Relaxed structures: Fm-3m ZrB12(110) on Fm-3m MgO(100)

2 cells of ZrB12(110) on 9 of MgO(100), with [1-12] along [011]; the film is strained by +4.1% and −1.9% in the plane and +0.1% along its normal. The learned potential PET-MAD placed the film on the substrate, for up to three pairs of terminations. DFT then relaxed up to 6 Å on each side of the interface, with the rest of the substrate held and the rest of the film rigid, and the same atoms of each slab alone.

The interface (96 B, 81 Mg, 81 O and 8 Zr atoms), relaxed in r2SCAN+rVV10:
266
Lattice="-8.8772 0 0 -2.9591 -8.8772 0 0 0 43.2" pbc="T T F"
O -10.359 -7.398 7.163
O -7.4 -7.398 7.163
O -4.441 -7.398 7.163
Mg -8.88 -5.918 7.179
Mg -5.921 -5.918 7.179
Mg -2.962 -5.918 7.179
O -7.4 -4.439 7.163
O -4.441 -4.439 7.163
O -1.482 -4.439 7.163
Mg -8.88 -2.959 7.179
Mg -5.921 -2.959 7.179
Mg -2.962 -2.959 7.179
O -7.4 -1.48 7.163
O -4.441 -1.48 7.163
O -1.482 -1.48 7.163
Mg -5.921 0 7.179
Mg -2.962 0 7.179
Mg -0.003 0 7.179
Mg -10.359 -7.398 9.268
Mg -7.4 -7.398 9.268
Mg -4.441 -7.398 9.268
O -8.88 -5.919 9.286
O -5.921 -5.919 9.286
O -2.962 -5.919 9.286
Mg -7.4 -4.439 9.268
Mg -4.441 -4.439 9.268
Mg -1.482 -4.439 9.268
O -8.88 -2.96 9.286
O -5.921 -2.96 9.286
O -2.962 -2.96 9.286
Mg -7.4 -1.48 9.268
Mg -4.441 -1.48 9.268
Mg -1.482 -1.48 9.268
O -5.921 -0.001 9.286
O -2.962 -0.001 9.286
O -0.003 -0.001 9.286
O -10.358 -7.398 11.38
O -7.4 -7.398 11.38
O -4.44 -7.398 11.38
Mg -8.879 -5.918 11.362
Mg -5.92 -5.918 11.362
Mg -2.961 -5.918 11.362
O -7.4 -4.439 11.38
O -4.44 -4.439 11.38
O -1.481 -4.439 11.38
Mg -8.879 -2.959 11.362
Mg -5.92 -2.959 11.362
Mg -2.961 -2.959 11.362
O -7.4 -1.48 11.38
O -4.44 -1.48 11.38
O -1.481 -1.48 11.38
Mg -5.92 0 11.362
Mg -2.961 0 11.362
Mg -0.002 0 11.362
Mg -10.357 -7.398 13.462
Mg -7.398 -7.398 13.462
Mg -4.439 -7.398 13.462
O -8.877 -5.918 13.462
O -5.918 -5.918 13.462
O -2.959 -5.918 13.462
Mg -7.398 -4.439 13.462
Mg -4.439 -4.439 13.462
Mg -1.48 -4.439 13.462
O -8.877 -2.959 13.462
O -5.918 -2.959 13.462
O -2.959 -2.959 13.462
Mg -7.398 -1.48 13.462
Mg -4.439 -1.48 13.462
Mg -1.48 -1.48 13.462
O -5.918 0 13.462
O -2.959 0 13.462
O 0 0 13.462
O -10.357 -7.398 15.555
O -7.398 -7.398 15.555
O -4.439 -7.398 15.555
Mg -8.877 -5.918 15.555
Mg -5.918 -5.918 15.555
Mg -2.959 -5.918 15.555
O -7.398 -4.439 15.555
O -4.439 -4.439 15.555
O -1.48 -4.439 15.555
Mg -8.877 -2.959 15.555
Mg -5.918 -2.959 15.555
Mg -2.959 -2.959 15.555
O -7.398 -1.48 15.555
O -4.439 -1.48 15.555
O -1.48 -1.48 15.555
Mg -5.918 0 15.555
Mg -2.959 0 15.555
Mg 0 0 15.555
Mg -10.357 -7.398 17.647
Mg -7.398 -7.398 17.647
Mg -4.439 -7.398 17.647
O -8.877 -5.918 17.647
O -5.918 -5.918 17.647
O -2.959 -5.918 17.647
Mg -7.398 -4.439 17.647
Mg -4.439 -4.439 17.647
Mg -1.48 -4.439 17.647
O -8.877 -2.959 17.647
O -5.918 -2.959 17.647
O -2.959 -2.959 17.647
Mg -7.398 -1.48 17.647
Mg -4.439 -1.48 17.647
Mg -1.48 -1.48 17.647
O -5.918 0 17.647
O -2.959 0 17.647
O 0 0 17.647
O -4.439 -7.39 19.748
Mg -8.871 -5.926 19.743
Mg -2.966 -5.924 19.743
O -10.353 -4.439 19.721
Mg -8.87 -2.953 19.74
Mg -2.97 -2.955 19.741
O -7.4 -1.486 19.749
O -4.44 -1.486 19.749
O -1.476 -1.49 19.746
Mg -11.829 -8.874 19.754
Mg -8.878 -8.873 19.757
Mg -5.923 -8.876 19.754
O -10.352 -7.384 19.751
O -7.405 -7.387 19.752
Mg -5.926 -5.915 19.757
O -7.409 -4.439 19.754
O -4.439 -4.442 19.75
Mg -5.92 -2.961 19.759
Mg -10.354 -4.439 21.724
O -11.822 -8.872 21.823
O -8.873 -8.862 21.834
Mg -4.443 -7.419 21.833
Mg -1.477 -1.478 21.842
O -2.966 -0.006 21.819
Mg -10.352 -7.388 21.88
Mg -7.398 -7.398 21.879
O -8.904 -5.87 21.938
O -5.949 -5.906 21.859
O -2.926 -5.887 21.87
Mg -7.412 -4.43 21.867
Mg -4.455 -4.438 21.866
O -8.897 -3.006 21.905
O -5.931 -2.965 21.859
O -2.938 -2.999 21.864
Mg -7.394 -1.478 21.855
Mg -4.438 -1.471 21.856
O -1.49 -1.508 23.831
O -7.384 -7.421 23.947
O -4.433 -7.416 23.854
O -4.469 -4.45 23.894
O -7.354 -1.462 23.881
O -4.426 -1.459 23.948
Mg -5.905 -0.013 23.937
Mg -2.962 -8.851 23.987
O -10.359 -7.383 23.969
Mg -5.855 -5.998 23.969
Mg -3.056 -5.986 23.984
Mg -3.025 -2.907 23.972
Mg -2.929 -0.015 24.012
O -7.501 -4.395 24.074
Mg -5.84 -2.899 24.063
Mg -8.85 -2.74 24.117
Mg -8.877 -6.072 24.192
O -1.817 -4.571 24.772
B -7.308 -4.503 25.522
B -2.006 -4.198 26.14
B -7.927 -0.758 26.329
B -1.695 -2.544 26.387
B -3.193 -8.53 26.544
B -5.677 -6.968 26.498
B -6.343 -5.571 26.485
B -6.141 -3.767 26.548
B -8.229 -5.435 26.586
B -2.272 -1.057 26.61
B -4.866 -8.312 26.747
B -8.934 -2.174 26.761
B -6.359 -0.788 26.783
B -7.926 -3.589 26.903
Zr -9.94 -7.185 27.465
Zr -4.082 -2.611 27.495
B -2.473 -4.857 27.787
B -5.54 -4.749 27.922
B -7.41 -6.282 27.971
B -8.503 -0.5 28.045
B -5.462 -0.429 28.036
B -3.622 -7.91 28.098
B -1.503 -1.948 28.121
B -8.383 -4.791 28.177
B -6.664 -3.424 28.172
B -2.506 -0.451 28.163
B -4.04 -4.821 28.722
B -7.917 -7.761 28.831
B -3.099 -6.388 28.81
B -9.897 -4.866 28.901
B -2.047 -3.405 28.908
B -7.056 -0.434 28.925
B -3.982 -0.449 28.931
B -6.124 -1.975 28.976
B -6.878 -4.965 29.055
B -1.028 -0.526 29.076
B -9.482 -7.818 29.773
B -10.432 -6.384 29.753
B -3.594 -3.402 29.796
B -4.527 -1.956 29.805
Zr -5.488 -7.297 29.937
Zr -8.482 -2.762 30.031
B -7.951 -7.84 30.671
B -3.088 -6.409 30.659
B -9.922 -4.931 30.696
B -6.937 -4.947 30.696
B -4.069 -4.907 30.668
B -2.071 -3.427 30.71
B -6.027 -1.97 30.745
B -3.995 -0.479 30.704
B -1.018 -0.519 30.709
B -7.01 -0.428 30.738
B -3.515 -7.867 31.53
B -7.473 -6.423 31.532
B -8.478 -4.933 31.549
B -6.474 -3.428 31.53
B -1.555 -1.985 31.532
B -2.56 -0.494 31.549
B -5.46 -4.892 31.631
B -2.536 -4.932 31.591
B -8.419 -0.454 31.631
B -5.495 -0.493 31.591
Zr -9.935 -6.976 32.322
Zr -4.017 -2.538 32.322
B -5.02 -7.875 32.43
B -5.963 -6.433 32.44
B -7.979 -3.437 32.43
B -8.922 -1.994 32.44
B -2.585 -4.943 33.244
B -5.544 -0.504 33.244
B -3.445 -7.912 33.314
B -7.535 -6.434 33.322
B -8.511 -4.899 33.318
B -6.404 -3.474 33.314
B -1.616 -1.995 33.322
B -2.593 -0.461 33.318
B -5.45 -5.021 33.47
B -8.409 -0.583 33.47
B -8.097 -7.879 34.129
B -2.945 -6.474 34.139
B -2.179 -3.441 34.129
B -5.904 -2.036 34.139
B -9.971 -4.872 34.216
B -4.052 -0.433 34.216
B -6.988 -4.945 34.285
B -1.07 -0.507 34.285
B -3.984 -5.055 34.359
B -6.943 -0.616 34.359
Zr -5.532 -7.228 34.709
Zr -8.491 -2.789 34.709
B -10.417 -6.354 35.322
B -4.499 -1.916 35.322
B -9.418 -7.789 35.4
B -3.5 -3.35 35.4
B -7.883 -4.943 35.629
B -1.965 -0.504 35.629
B -3.387 -6.211 35.731
B -6.346 -1.772 35.731
B -7.791 -8.439 35.795
B -1.873 -4.001 35.795
B -9.445 -4.92 35.989
B -3.527 -0.481 35.989
B -3.655 -4.739 36.123
B -6.614 -0.3 36.123

The strained slab of Fm-3m ZrB12(110) alone (96 B and 8 Zr atoms), relaxed in r2SCAN+rVV10:
104
Lattice="-8.8772 0 0 -2.9591 -8.8772 0 0 0 23.04" pbc="T T F"
B -4.932 -5.025 6.635
B -3.235 -0.286 6.645
B -0.246 -0.32 6.641
B -3.361 -7.508 6.686
B -7.74 -6.705 6.667
B -7.938 -5.021 6.679
B -6.361 -4.054 6.8
B -1.81 -1.264 6.801
B -7.774 -8.459 6.922
B -4.767 -8.404 6.879
B -6.355 -5.795 6.87
B -3.356 -5.741 6.924
B -8.006 -3.399 7.174
B -9.038 -1.92 7.162
Zr -9.983 -7.06 7.78
Zr -4.081 -2.671 7.778
B -2.607 -4.972 8.309
B -5.567 -0.331 8.308
B -3.709 -7.911 8.435
B -7.422 -6.274 8.43
B -8.472 -4.784 8.412
B -5.612 -4.806 8.371
B -6.639 -3.341 8.419
B -1.516 -1.967 8.426
B -8.564 -0.533 8.386
B -2.54 -0.494 8.387
B -9.947 -4.898 9.193
B -2.114 -3.417 9.169
B -6.061 -1.89 9.17
B -7.106 -0.408 9.191
B -4.008 -0.449 9.25
B -7.885 -7.769 9.286
B -3.245 -6.414 9.287
B -4.164 -4.853 9.264
B -6.998 -4.87 9.395
B -1.131 -0.455 9.393
B -9.526 -7.812 10.093
B -10.487 -6.373 10.1
B -3.631 -3.371 10.145
B -4.546 -1.929 10.145
Zr -8.519 -2.748 10.223
Zr -5.572 -7.129 10.39
B -9.963 -4.886 11.006
B -6.999 -4.911 11.035
B -2.096 -3.391 11.018
B -6.096 -1.932 11.009
B -7.079 -0.42 11.031
B -4.047 -0.448 11.043
B -1.108 -0.44 11.032
B -8.033 -7.82 11.067
B -3.114 -6.381 11.062
B -4.112 -4.856 11.074
B -3.573 -7.83 11.868
B -7.531 -6.386 11.87
B -8.536 -4.896 11.886
B -2.595 -4.894 11.929
B -6.532 -3.391 11.868
B -1.613 -1.947 11.87
B -5.554 -0.456 11.929
B -2.618 -0.457 11.886
B -5.519 -4.855 11.969
B -8.478 -0.416 11.969
Zr -9.993 -6.939 12.66
Zr -4.075 -2.501 12.66
B -5.079 -7.838 12.768
B -6.022 -6.395 12.778
B -8.038 -3.399 12.768
B -8.981 -1.957 12.778
B -2.643 -4.906 13.582
B -5.603 -0.467 13.582
B -3.503 -7.875 13.652
B -7.593 -6.397 13.659
B -8.57 -4.862 13.655
B -6.462 -3.437 13.652
B -1.675 -1.958 13.659
B -2.652 -0.423 13.655
B -5.509 -4.984 13.808
B -8.468 -0.546 13.808
B -8.156 -7.842 14.466
B -3.003 -6.437 14.477
B -2.237 -3.403 14.466
B -5.962 -1.998 14.477
B -7.046 -4.908 14.623
B -10.029 -4.835 14.553
B -1.128 -0.469 14.623
B -4.111 -0.396 14.553
B -4.042 -5.018 14.697
B -7.001 -0.579 14.697
Zr -5.59 -7.191 15.047
Zr -8.549 -2.752 15.047
B -9.477 -7.751 15.738
B -10.475 -6.317 15.66
B -3.559 -3.313 15.738
B -4.557 -1.878 15.66
B -7.942 -4.906 15.967
B -2.023 -0.467 15.967
B -7.849 -8.402 16.133
B -3.446 -6.174 16.069
B -1.931 -3.963 16.133
B -6.405 -1.735 16.069
B -9.503 -4.882 16.327
B -3.585 -0.444 16.327
B -3.714 -4.702 16.461
B -6.672 -0.263 16.461
